Relaxed surfaces of CsS6Sc4 (C2/m)

Miller indices refer to the conventional cell with roughly a = 6.5 Å, b = 11.2 Å, c = 14.4 Å, beta = 98.6°. A slab's termination, or an adsorbate's site, needn't be the most stable one. Unless it was free, the lattice is the bulk crystal's, which may come from another functional.

A (001) slab (2 Cs, 12 S and 8 Sc atoms), relaxed in r2SCAN:
22
Lattice="6.4508 0 0 3.2231 5.5879 0 0 0 30.5993" pbc="T T F"
Cs 3.217 1.858 8.459
S 7.511 1.868 10.895
S 4.303 3.741 10.884
S 7.528 5.583 10.895
Sc 5.368 1.875 12.238
Sc 2.154 3.73 12.238
Sc 5.367 5.586 12.239
S 6.429 0.038 13.801
S 3.204 1.836 13.802
S 6.484 3.73 13.801
Sc 4.298 0.005 15.3
Sc 7.522 1.868 15.3
S 2.165 0.037 16.798
S 5.39 1.836 16.798
S 8.559 3.731 16.798
Sc 3.225 1.875 18.361
Sc 6.437 3.731 18.361
Sc 3.224 5.586 18.361
S 4.309 0.005 19.704
S 7.515 1.879 19.704
S 4.289 3.72 19.715
Cs 2.152 0.016 22.14

A (001) slab with S12Sc8 beyond the crystal's formula (6 Cs, 48 S and 32 Sc atoms), relaxed in r2SCAN:
86
Lattice="6.4508 0 0 0.0046 11.1758 0 0 0 44.8187" pbc="T T F"
Cs 0.022 7.453 8.366
S 5.369 1.869 10.864
S 2.147 3.747 10.884
S 5.383 5.602 10.898
S 2.173 7.455 10.897
S 5.385 9.31 10.897
S 2.15 11.165 10.869
Sc 4.292 0.024 12.143
Sc 1.07 1.867 12.124
Sc 4.291 3.709 12.15
Sc 1.094 5.572 12.204
Sc 4.317 7.462 12.222
Sc 1.091 9.34 12.197
S 0.03 0.061 13.781
S 3.253 1.819 13.781
S 6.392 3.728 13.784
S 3.259 5.635 13.801
S 0.037 7.412 13.802
S 3.186 9.322 13.797
Sc 2.15 0.009 15.287
Sc 5.38 1.87 15.284
Sc 5.384 5.591 15.296
Sc 2.156 7.457 15.3
S 4.284 0.04 16.789
S 1.057 1.837 16.791
S 4.342 3.73 16.793
S 1.063 5.624 16.797
S 4.29 7.424 16.797
S 1.12 9.322 16.794
Sc 0 0 18.356
Sc 3.228 1.875 18.355
Sc 0.012 3.731 18.356
Sc 3.227 5.586 18.358
Sc 6.453 7.463 18.358
Sc 3.239 9.321 18.357
S 2.15 0.013 19.706
S 5.385 1.869 19.707
S 2.152 3.725 19.715
S 5.378 5.598 19.708
S 2.162 7.458 19.707
S 5.379 9.316 19.713
Cs 4.304 0.012 22.409
Cs 4.311 3.735 22.409
Cs 1.081 5.6 22.41
Cs 1.088 9.322 22.409
S 0.013 0.019 25.106
S 3.23 1.877 25.112
S 0.014 3.736 25.111
S 3.24 5.61 25.104
S 0.007 7.466 25.112
S 3.241 9.322 25.112
Sc 2.153 0.014 26.462
Sc 5.39 1.872 26.461
Sc 2.165 3.748 26.461
Sc 5.38 5.603 26.462
Sc 2.164 7.459 26.464
Sc 5.392 9.334 26.463
S 4.272 0.013 28.024
S 1.102 1.911 28.022
S 4.329 3.71 28.022
S 1.05 5.605 28.026
S 4.334 7.498 28.028
S 1.108 9.295 28.029
Sc 3.236 1.878 29.518
Sc 0.008 3.744 29.522
Sc 0.012 7.465 29.535
Sc 3.242 9.326 29.531
S 2.206 0.013 31.022
S 5.355 1.923 31.017
S 2.133 3.7 31.018
S 5.451 5.607 31.034
S 2.139 7.516 31.038
S 5.362 9.274 31.038
Sc 1.075 1.873 32.597
Sc 4.298 3.763 32.615
Sc 4.305 11.17 32.622
Sc 1.101 5.626 32.669
Sc 4.322 7.468 32.695
Sc 1.1 9.311 32.675
S 0.007 0.025 33.921
S 3.219 1.88 33.922
S 0.009 3.733 33.921
S 3.245 5.588 33.935
S 3.246 9.345 33.95
S 0.023 7.466 33.954
Cs 5.37 1.882 36.452
